Relaxed point defects in CaAg2 (P63/mmc)

Each is one defect in a periodic cell, named by the atoms that it adds and removes. Nearby atoms may have rearranged, and its site needn't be the most stable one. Unless it was free, the lattice is the bulk crystal's, which may come from another functional.

One Ca vacancy (Ag32Ca15), relaxed in r2SCAN:
47
Lattice="-5.7519 0 9.1992 0 0 -18.3984 11.5038 -9.9626 -9.1992" pbc="T T T"
Ag 10.019 -9.222 -25.259
Ca 8.727 -8.282 -22.385
Ca 8.158 -8.041 -18.775
Ag 7.237 -9.222 -16.059
Ag 10.046 -9.121 -16.112
Ag 2.785 -6.647 -16.054
Ag 1.399 -4.136 -16.061
Ag 4.26 -4.074 -16.073
Ag 0 -1.705 -16.062
Ca 5.752 -6.641 -14.915
Ag 5.752 -9.96 -13.784
Ag 2.91 -4.971 -13.787
Ca 8.529 -8.282 -13.186
Ca 0 -3.28 -13.153
Ag 1.425 -5.822 -11.577
Ag 5.752 -8.277 -11.508
Ag 4.341 -5.837 -11.495
Ag 2.869 -3.297 -11.488
Ag -1.452 -0.829 -11.491
Ca 9.098 -8.041 -9.576
Ca 0 -3.857 -9.571
Ag 5.752 -9.952 -9.225
Ag 2.969 -4.938 -9.184
Ca 5.752 -6.767 -8.722
Ca -2.767 -1.598 -8.73
Ag 7.21 -9.121 -6.913
Ag 2.967 -6.647 -6.855
Ag 1.492 -4.074 -6.874
Ag 4.353 -4.136 -6.862
Ag 0 -1.686 -6.935
Ca 5.752 -6.652 -5.16
Ca -2.858 -1.658 -5.154
Ag 2.842 -4.971 -4.588
Ag 0 -0.041 -4.631
Ca 0 -3.405 -4.048
Ag 5.752 -8.295 -2.402
Ag 4.327 -5.822 -2.378
Ag 1.411 -5.837 -2.296
Ag 2.883 -3.297 -2.288
Ag -4.3 -0.829 -2.292
Ag -1.459 -0.829 -2.311
Ca 0 -3.316 -0.504
Ag 2.783 -4.938 0.016
Ag 0 -0.109 0.018
Ca -2.985 -1.598 0.469
Ca -2.894 -1.658 4.046
Ag -4.293 -0.829 6.888
